Relaxed structures from a DFT study of Al(acac)(CH3)2 adsorbed on Rh(111)

They can include metastable forms and reference structures, such as a clean host or a free molecule. Learned potentials proposed many of the starting structures, and made any amorphous part.

A slab (AlC7H13O2Rh100), relaxed in rev-vdW-DF2 with the first 50 atoms held:
123
Lattice="13.4753 0 0 -6.7377 11.67 0 0 0 25" pbc="T T F"
Rh 0 1.556 6
Rh 2.695 1.556 6
Rh 5.39 1.556 6
Rh 8.085 1.556 6
Rh 10.78 1.556 6
Rh -1.347 3.89 6
Rh 1.348 3.89 6
Rh 4.043 3.89 6
Rh 6.738 3.89 6
Rh 9.433 3.89 6
Rh -2.695 6.224 6
Rh 0 6.224 6
Rh 2.695 6.224 6
Rh 5.39 6.224 6
Rh 8.085 6.224 6
Rh -4.043 8.558 6
Rh -1.347 8.558 6
Rh 1.348 8.558 6
Rh 4.043 8.558 6
Rh 6.738 8.558 6
Rh -5.39 10.892 6
Rh -2.695 10.892 6
Rh 0 10.892 6
Rh 2.695 10.892 6
Rh 5.39 10.892 6
Rh 1.348 0.778 8.2
Rh 4.043 0.778 8.2
Rh 6.738 0.778 8.2
Rh 9.433 0.778 8.2
Rh 12.128 0.778 8.2
Rh 0 3.112 8.2
Rh 2.695 3.112 8.2
Rh 5.39 3.112 8.2
Rh 8.085 3.112 8.2
Rh 10.78 3.112 8.2
Rh -1.347 5.446 8.2
Rh 1.348 5.446 8.2
Rh 4.043 5.446 8.2
Rh 6.738 5.446 8.2
Rh 9.433 5.446 8.2
Rh -2.695 7.78 8.2
Rh 0 7.78 8.2
Rh 2.695 7.78 8.2
Rh 5.39 7.78 8.2
Rh 8.085 7.78 8.2
Rh -4.043 10.114 8.2
Rh -1.347 10.114 8.2
Rh 1.348 10.114 8.2
Rh 4.043 10.114 8.2
Rh 6.738 10.114 8.2
Rh -1.345 2.332 10.349
Rh -2.696 9.336 10.35
Rh 5.386 -0.001 10.357
Rh 8.093 0.002 10.359
Rh 1.338 2.332 10.424
Rh 4.008 2.318 10.398
Rh 6.729 2.333 10.354
Rh 9.433 2.332 10.356
Rh 0.007 4.662 10.371
Rh 2.684 4.661 10.379
Rh 5.378 4.663 10.358
Rh 8.078 4.671 10.354
Rh 10.779 4.668 10.354
Rh -1.346 7 10.353
Rh 1.351 7.001 10.356
Rh 4.046 7.006 10.357
Rh 6.736 7.014 10.36
Rh 9.429 7.004 10.352
Rh -5.392 9.347 10.371
Rh 0.004 9.337 10.356
Rh 2.703 9.339 10.359
Rh 5.396 9.349 10.367
Rh -6.733 11.665 10.37
Rh -4.057 11.664 10.374
Rh 4.061 11.664 10.374
Rh -0.063 1.6 12.517
Rh 5.408 1.557 12.527
Rh 8.078 1.561 12.525
Rh 10.739 1.579 12.511
Rh -1.381 3.918 12.509
Rh 4.063 3.9 12.528
Rh 6.737 3.893 12.527
Rh 9.418 3.901 12.525
Rh -2.699 6.226 12.526
Rh -0.005 6.246 12.514
Rh 5.392 6.224 12.53
Rh 8.084 6.218 12.528
Rh 2.714 6.256 12.523
Rh -4.028 8.527 12.512
Rh -1.334 8.549 12.518
Rh 6.735 8.531 12.521
Rh 1.355 8.564 12.528
Rh 4.051 8.575 12.534
Rh -2.642 10.874 12.507
Rh 0.022 10.892 12.527
Rh 2.702 10.888 12.527
Rh 2.715 1.541 12.601
Rh 1.347 3.898 12.661
Rh -5.342 10.835 12.677
Rh 5.414 10.94 12.693
H 1.473 4.89 14.313
O -0.482 1.326 14.573
C 6.058 11.596 14.636
O 2.228 1.03 14.686
C -6.157 10.834 14.699
C -4.803 11.341 14.698
H -2.727 10.776 14.944
C 1.278 4.084 15.097
H 7.211 9.815 15.087
H -3.895 9.464 15.308
H 10.777 0.094 15.383
Al 0.951 2.14 15.397
C -3.72 10.547 15.378
H 0.423 4.532 15.634
H 4.77 10.149 15.61
C 4.97 11.23 15.624
H 2.188 4.201 15.715
H -3.68 10.843 16.443
H 5.286 11.522 16.643
C 0.823 1.775 17.325
H 0.786 0.696 17.548
H -0.08 2.225 17.768
H 1.688 2.184 17.873

A slab (AlC7H13O2Rh100), relaxed in rev-vdW-DF2 with the first 50 atoms held:
123
Lattice="13.4753 0 0 -6.7377 11.67 0 0 0 25" pbc="T T F"
Rh 0 1.556 6
Rh 2.695 1.556 6
Rh 5.39 1.556 6
Rh 8.085 1.556 6
Rh 10.78 1.556 6
Rh -1.347 3.89 6
Rh 1.348 3.89 6
Rh 4.043 3.89 6
Rh 6.738 3.89 6
Rh 9.433 3.89 6
Rh -2.695 6.224 6
Rh 0 6.224 6
Rh 2.695 6.224 6
Rh 5.39 6.224 6
Rh 8.085 6.224 6
Rh -4.043 8.558 6
Rh -1.347 8.558 6
Rh 1.348 8.558 6
Rh 4.043 8.558 6
Rh 6.738 8.558 6
Rh -5.39 10.892 6
Rh -2.695 10.892 6
Rh 0 10.892 6
Rh 2.695 10.892 6
Rh 5.39 10.892 6
Rh 1.348 0.778 8.2
Rh 4.043 0.778 8.2
Rh 6.738 0.778 8.2
Rh 9.433 0.778 8.2
Rh 12.128 0.778 8.2
Rh 0 3.112 8.2
Rh 2.695 3.112 8.2
Rh 5.39 3.112 8.2
Rh 8.085 3.112 8.2
Rh 10.78 3.112 8.2
Rh -1.347 5.446 8.2
Rh 1.348 5.446 8.2
Rh 4.043 5.446 8.2
Rh 6.738 5.446 8.2
Rh 9.433 5.446 8.2
Rh -2.695 7.78 8.2
Rh 0 7.78 8.2
Rh 2.695 7.78 8.2
Rh 5.39 7.78 8.2
Rh 8.085 7.78 8.2
Rh -4.043 10.114 8.2
Rh -1.347 10.114 8.2
Rh 1.348 10.114 8.2
Rh 4.043 10.114 8.2
Rh 6.738 10.114 8.2
Rh -2.69 4.672 10.341
Rh 1.349 11.668 10.347
Rh 5.394 0.003 10.359
Rh 10.778 0.01 10.373
Rh 13.474 0 10.351
Rh 1.343 2.332 10.362
Rh 4.049 2.334 10.359
Rh 9.439 2.33 10.376
Rh 12.116 2.328 10.372
Rh 6.749 2.351 10.396
Rh -0.002 4.665 10.359
Rh 2.697 4.667 10.356
Rh 5.398 4.666 10.361
Rh 8.096 4.672 10.387
Rh -1.358 6.998 10.365
Rh 1.343 7.004 10.356
Rh 4.047 7 10.355
Rh 6.762 6.987 10.388
Rh 9.423 6.994 10.377
Rh -2.698 9.331 10.36
Rh -0.003 9.336 10.359
Rh 2.693 9.342 10.358
Rh 5.39 9.336 10.359
Rh 8.085 9.331 10.353
Rh -4.041 11.669 10.355
Rh 5.382 1.539 12.537
Rh 0.023 1.558 12.517
Rh 2.701 1.552 12.527
Rh -1.328 3.893 12.523
Rh 1.354 3.892 12.529
Rh 4.023 3.88 12.522
Rh 9.481 3.854 12.512
Rh -2.688 6.219 12.537
Rh 0 6.224 12.529
Rh 2.682 6.225 12.523
Rh 5.35 6.24 12.509
Rh -4.043 8.572 12.527
Rh -1.346 8.56 12.53
Rh 1.345 8.554 12.531
Rh 4.033 8.56 12.519
Rh 6.743 8.58 12.522
Rh -5.383 10.893 12.524
Rh -2.694 10.886 12.531
Rh -0.002 10.89 12.528
Rh 2.685 10.882 12.527
Rh 5.396 10.873 12.518
Rh 8.096 1.538 12.564
Rh 6.711 3.89 12.588
Rh 10.81 1.529 12.678
Rh 8.064 6.226 12.789
C 11.221 1.219 14.705
Al 8.223 3.004 14.727
O 6.978 4.373 14.789
C 7.262 5.711 14.767
H 5.17 6.306 14.839
H 12.144 0.638 14.869
C 8.622 6.196 14.912
H 10.372 0.676 15.145
H 11.329 2.214 15.162
H 8.737 7.248 15.191
O 9.634 4.069 15.32
C 9.726 5.357 15.281
C 6.135 6.531 15.34
H 6.329 7.61 15.274
H -1.621 5.377 15.538
H -2.378 7.006 15.575
H 8.042 0.613 15.757
C -2.502 5.952 15.856
C 7.8 1.637 16.073
H 6.718 1.675 16.274
H 6.005 6.244 16.401
H 8.34 1.85 17.011
H -2.564 5.881 16.957

A slab (AlC7H13O2Rh100), relaxed in rev-vdW-DF2 with the first 50 atoms held:
123
Lattice="13.4753 0 0 -6.7377 11.67 0 0 0 25" pbc="T T F"
Rh 0 1.556 6
Rh 2.695 1.556 6
Rh 5.39 1.556 6
Rh 8.085 1.556 6
Rh 10.78 1.556 6
Rh -1.347 3.89 6
Rh 1.348 3.89 6
Rh 4.043 3.89 6
Rh 6.738 3.89 6
Rh 9.433 3.89 6
Rh -2.695 6.224 6
Rh 0 6.224 6
Rh 2.695 6.224 6
Rh 5.39 6.224 6
Rh 8.085 6.224 6
Rh -4.043 8.558 6
Rh -1.347 8.558 6
Rh 1.348 8.558 6
Rh 4.043 8.558 6
Rh 6.738 8.558 6
Rh -5.39 10.892 6
Rh -2.695 10.892 6
Rh 0 10.892 6
Rh 2.695 10.892 6
Rh 5.39 10.892 6
Rh 1.348 0.778 8.2
Rh 4.043 0.778 8.2
Rh 6.738 0.778 8.2
Rh 9.433 0.778 8.2
Rh 12.128 0.778 8.2
Rh 0 3.112 8.2
Rh 2.695 3.112 8.2
Rh 5.39 3.112 8.2
Rh 8.085 3.112 8.2
Rh 10.78 3.112 8.2
Rh -1.347 5.446 8.2
Rh 1.348 5.446 8.2
Rh 4.043 5.446 8.2
Rh 6.738 5.446 8.2
Rh 9.433 5.446 8.2
Rh -2.695 7.78 8.2
Rh 0 7.78 8.2
Rh 2.695 7.78 8.2
Rh 5.39 7.78 8.2
Rh 8.085 7.78 8.2
Rh -4.043 10.114 8.2
Rh -1.347 10.114 8.2
Rh 1.348 10.114 8.2
Rh 4.043 10.114 8.2
Rh 6.738 10.114 8.2
Rh 0.01 9.337 10.345
Rh 2.696 -0.001 10.358
Rh 5.394 0.017 10.371
Rh 8.092 0.004 10.402
Rh 10.769 0.005 10.363
Rh 1.35 2.331 10.353
Rh 4.057 2.327 10.37
Rh 6.742 2.324 10.397
Rh 9.419 2.325 10.361
Rh 12.123 2.333 10.356
Rh 0.003 4.673 10.351
Rh 2.705 4.666 10.356
Rh 5.403 4.656 10.374
Rh 8.075 4.655 10.377
Rh 10.775 4.667 10.355
Rh -1.344 7.007 10.357
Rh 1.352 7.012 10.362
Rh 4.045 7.006 10.359
Rh 6.737 6.997 10.354
Rh 9.43 6.996 10.359
Rh -2.69 9.34 10.355
Rh 5.386 9.339 10.36
Rh 8.083 9.336 10.356
Rh 2.691 9.355 10.377
Rh 6.721 11.662 10.39
Rh 0.017 1.574 12.528
Rh 2.677 1.553 12.521
Rh 10.807 1.593 12.51
Rh -1.322 3.907 12.52
Rh 1.349 3.894 12.524
Rh 4.023 3.913 12.51
Rh 9.471 3.928 12.512
Rh -2.68 6.24 12.523
Rh 0.004 6.228 12.528
Rh 2.694 6.219 12.526
Rh 5.399 6.23 12.525
Rh 8.086 6.237 12.529
Rh 4.039 8.508 12.513
Rh 6.752 8.547 12.521
Rh -4.04 8.554 12.526
Rh -1.344 8.556 12.53
Rh 1.341 8.55 12.543
Rh -5.384 10.887 12.528
Rh -2.7 10.87 12.524
Rh -0.013 10.87 12.521
Rh 5.371 1.53 12.591
Rh 5.402 10.904 12.578
Rh 8.136 1.607 12.672
Rh 6.736 3.88 12.664
Rh 2.746 10.879 12.713
H 5.123 10.826 14.432
C 3.961 10.76 14.459
O 5.142 1.839 14.646
C 7.039 3.293 14.722
Al 1.085 11.101 14.698
C 8.104 2.229 14.756
H 9.678 3.773 14.786
C 5.662 2.953 15
H 3.792 9.804 14.98
H 10.267 2.106 15.09
H 3.734 11.599 15.138
H 7.36 4.239 15.181
C 9.426 2.797 15.255
O 7.808 1.061 15.396
H 3.773 3.831 15.542
H 1.261 8.753 15.754
C 4.825 3.858 15.861
H 5.197 4.891 15.852
C 0.978 9.753 16.12
H 9.336 2.974 16.344
H -0.058 9.688 16.491
H 4.874 3.477 16.897
H 1.627 10.018 16.969

A slab (AlC7H13O2Rh100), relaxed in rev-vdW-DF2 with the first 50 atoms held:
123
Lattice="13.4753 0 0 -6.7377 11.67 0 0 0 25" pbc="T T F"
Rh 0 1.556 6
Rh 2.695 1.556 6
Rh 5.39 1.556 6
Rh 8.085 1.556 6
Rh 10.78 1.556 6
Rh -1.347 3.89 6
Rh 1.348 3.89 6
Rh 4.043 3.89 6
Rh 6.738 3.89 6
Rh 9.433 3.89 6
Rh -2.695 6.224 6
Rh 0 6.224 6
Rh 2.695 6.224 6
Rh 5.39 6.224 6
Rh 8.085 6.224 6
Rh -4.043 8.558 6
Rh -1.347 8.558 6
Rh 1.348 8.558 6
Rh 4.043 8.558 6
Rh 6.738 8.558 6
Rh -5.39 10.892 6
Rh -2.695 10.892 6
Rh 0 10.892 6
Rh 2.695 10.892 6
Rh 5.39 10.892 6
Rh 1.348 0.778 8.2
Rh 4.043 0.778 8.2
Rh 6.738 0.778 8.2
Rh 9.433 0.778 8.2
Rh 12.128 0.778 8.2
Rh 0 3.112 8.2
Rh 2.695 3.112 8.2
Rh 5.39 3.112 8.2
Rh 8.085 3.112 8.2
Rh 10.78 3.112 8.2
Rh -1.347 5.446 8.2
Rh 1.348 5.446 8.2
Rh 4.043 5.446 8.2
Rh 6.738 5.446 8.2
Rh 9.433 5.446 8.2
Rh -2.695 7.78 8.2
Rh 0 7.78 8.2
Rh 2.695 7.78 8.2
Rh 5.39 7.78 8.2
Rh 8.085 7.78 8.2
Rh -4.043 10.114 8.2
Rh -1.347 10.114 8.2
Rh 1.348 10.114 8.2
Rh 4.043 10.114 8.2
Rh 6.738 10.114 8.2
Rh 5.378 0.003 10.334
Rh 1.351 2.328 10.355
Rh 4.047 2.334 10.357
Rh 6.744 2.323 10.362
Rh 9.437 2.326 10.351
Rh 12.129 2.325 10.357
Rh -2.69 4.668 10.355
Rh 0.001 4.673 10.354
Rh 2.695 4.678 10.354
Rh 5.392 4.672 10.358
Rh 8.089 4.666 10.355
Rh -4.036 7.004 10.357
Rh -1.348 7.022 10.379
Rh 1.344 7.023 10.381
Rh 4.04 7.023 10.389
Rh 6.737 7.004 10.355
Rh -5.381 9.338 10.358
Rh -2.687 9.34 10.374
Rh -0.011 9.348 10.385
Rh 2.681 9.339 10.4
Rh 5.391 9.34 10.352
Rh -6.736 11.665 10.358
Rh -4.025 11.663 10.372
Rh 1.359 11.658 10.393
Rh 4.031 11.662 10.368
Rh 0.015 1.556 12.527
Rh 2.702 1.556 12.523
Rh 5.376 1.595 12.513
Rh 8.126 1.565 12.538
Rh 10.785 1.559 12.537
Rh -1.346 3.868 12.525
Rh 1.355 3.873 12.527
Rh 4.04 3.896 12.525
Rh 6.75 3.887 12.525
Rh 9.437 3.883 12.527
Rh -2.71 6.194 12.524
Rh -0.002 6.168 12.515
Rh 2.696 6.199 12.528
Rh 5.402 6.21 12.526
Rh 8.086 6.21 12.528
Rh -4.063 8.534 12.525
Rh 6.764 8.549 12.519
Rh -5.372 10.886 12.525
Rh 5.44 10.925 12.505
Rh -0.022 10.965 12.496
Rh 1.311 8.53 12.591
Rh 4.064 8.532 12.573
Rh -1.359 8.493 12.708
Rh -2.678 10.873 12.657
Rh 2.723 10.844 12.777
H 4.361 8.88 14.337
C 3.629 9.801 14.43
C -1.852 10.687 14.627
O -0.603 11.309 14.56
C -1.788 9.22 14.718
C -0.606 8.4 14.779
O 0.675 8.898 14.783
Al 1.128 10.701 14.807
H 4.292 10.532 14.922
H 0.057 6.353 15.004
H -2.701 8.748 15.096
H 2.951 9.379 15.193
H 3.881 0.797 15.333
H -1.681 6.607 15.367
C -0.68 7.051 15.445
H -3.779 10.957 15.583
C -2.775 11.402 15.593
H 8.201 0.909 16.477
H -0.413 7.167 16.511
C 1.684 11.5 16.508
H -2.359 11.325 16.615
H 2.749 11.382 16.75
H 1.094 11.069 17.335
